Relaxed structures: Pm-3m SrMg(110) on Fm-3m Ni(110)

1 cell of SrMg(110) on 3 of Ni(110), with [001] along [1-1-2]; the film is strained by +1.7% and +1.7% in the plane and −0.9% along its normal. The learned potential PET-MAD placed the film on the substrate, for up to three pairs of terminations. DFT then relaxed up to 6 Å on each side of the interface, with the rest of the substrate held and the rest of the film rigid, and the same atoms of each slab alone.

The interface (4 Mg, 30 Ni and 4 Sr atoms), relaxed in r2SCAN+rVV10:
38
Lattice="2.4529 3.469 0 -4.9059 3.469 0 0 0 35.84" pbc="T T F"
Ni -1.226 1.734 7.053
Ni 1.226 1.735 7.053
Ni -1.226 5.204 7.053
Ni 0 0 8.28
Ni -2.453 3.469 8.28
Ni 0 3.469 8.28
Ni -1.226 1.734 9.506
Ni 1.227 1.734 9.506
Ni -1.226 5.204 9.506
Ni 0 0 10.733
Ni -2.453 3.469 10.733
Ni 0 3.469 10.733
Ni -1.226 1.734 11.959
Ni 1.226 1.735 11.959
Ni -1.226 5.204 11.959
Ni 0 0 13.191
Ni -2.452 3.47 13.188
Ni -0.002 3.468 13.188
Ni -1.229 1.727 14.409
Ni 1.226 1.735 14.404
Ni -1.225 5.211 14.409
Ni 0 0 15.649
Ni -2.444 3.477 15.617
Ni -0.009 3.461 15.617
Ni -1.253 1.701 16.907
Ni 1.226 1.735 16.876
Ni -1.201 5.237 16.907
Ni -0.026 3.386 17.99
Ni -2.428 3.552 17.989
Ni 0 0.001 18.092
Mg -3.677 5.204 19.649
Sr -2.448 1.735 20.086
Sr -4.892 3.471 22.888
Mg -1.211 3.469 22.995
Sr -2.443 1.738 25.806
Mg -3.665 5.208 25.888
Mg -1.214 3.474 28.593
Sr -4.894 3.472 28.767

The strained slab of Pm-3m SrMg(110) alone (4 Mg and 4 Sr atoms), relaxed in r2SCAN+rVV10:
8
Lattice="2.4529 3.469 0 -4.9059 3.469 0 0 0 22.4" pbc="T T F"
Sr -2.44 1.737 6.813
Mg -3.667 5.207 7.05
Mg -1.211 3.47 9.631
Sr -4.891 3.471 9.799
Sr -2.443 1.738 12.653
Mg -3.665 5.208 12.736
Mg -1.214 3.474 15.441
Sr -4.894 3.472 15.615
